Relaxed crystal structures

K2NaInF6 (Fm-3m), relaxed in PBE0:
{"group": "Fm-3m", "cell": {"a": 8.62}, "sites": [["K", "8c", 0.25, 0.25, 0.25], ["Na", "4a", 0, 0, 0], ["In", "4b", 0.5, 0.5, 0.5], ["F", "24e", 0.2601, 0, 0]]}

NaTl2InF6 (Fm-3m), relaxed in PBE0:
{"group": "Fm-3m", "cell": {"a": 8.761}, "sites": [["Tl", "8c", 0.25, 0.25, 0.25], ["Na", "4a", 0, 0, 0], ["In", "4b", 0.5, 0.5, 0.5], ["F", "24e", 0.2626, 0, 0]]}

Cs2TlInF6 (Fm-3m), relaxed in PBE0:
{"group": "Fm-3m", "cell": {"a": 9.551}, "sites": [["Cs", "8c", 0.25, 0.25, 0.25], ["Tl", "4a", 0, 0, 0], ["In", "4b", 0.5, 0.5, 0.5], ["F", "24e", 0.282, 0, 0]]}

Cs2AgInF6 (Fm-3m), relaxed in PBE0:
{"group": "Fm-3m", "cell": {"a": 9.149}, "sites": [["Cs", "8c", 0.25, 0.25, 0.25], ["Ag", "4a", 0, 0, 0], ["In", "4b", 0.5, 0.5, 0.5], ["F", "24e", 0.2721, 0, 0]]}

TlZn2InF6 (Fm-3m), relaxed in PBE0:
{"group": "Fm-3m", "cell": {"a": 8.303}, "sites": [["Zn", "8c", 0.25, 0.25, 0.25], ["Tl", "4a", 0, 0, 0], ["In", "4b", 0.5, 0.5, 0.5], ["F", "24d", 0, 0.25, 0.25]]}

CsTl2InF6 (R3), relaxed in PBE0:
{"group": "R3", "cell": {"a": 6.84, "c": 15.708}, "sites": [["In", "3a", 0, 0, 0], ["Tl", "3a", 0, 0, 0.5035], ["Cs", "3a", 0, 0, 0.2503], ["Tl", "3a", 0, 0, 0.7717], ["F", "9b", 0.2168, 0.2764, 0.0741], ["F", "9b", 0.8004, 0.7342, 0.9165]]}

NaTl2InF6 (P-3m1), relaxed in PBE0:
{"group": "P-3m1", "cell": {"a": 6.75, "c": 6.081}, "sites": [["In", "1a", 0, 0, 0], ["Na", "1b", 0, 0, 0.5], ["Tl", "2d", "1/3", "2/3", 0.9987], ["F", "6i", 0.1408, 0.8592, 0.209]]}

Rb2NaInF6 (P-3m1), relaxed in PBE0:
{"group": "P-3m1", "cell": {"a": 6.255, "c": 5.861}, "sites": [["In", "1a", 0, 0, 0], ["Na", "1b", 0, 0, 0.5], ["Rb", "2d", "1/3", "2/3", 0.8183], ["F", "6i", 0.1515, 0.8485, 0.2159]]}

NaTl2InF6 (R3), relaxed in PBE0:
{"group": "R3", "cell": {"a": 6.481, "c": 15.429}, "sites": [["In", "3a", 0, 0, 0], ["Tl", "3a", 0, 0, 0.5113], ["Na", "3a", 0, 0, 0.2096], ["Tl", "3a", 0, 0, 0.7661], ["F", "9b", 0.2241, 0.2652, 0.0875], ["F", "9b", 0.7229, 0.7598, 0.9206]]}
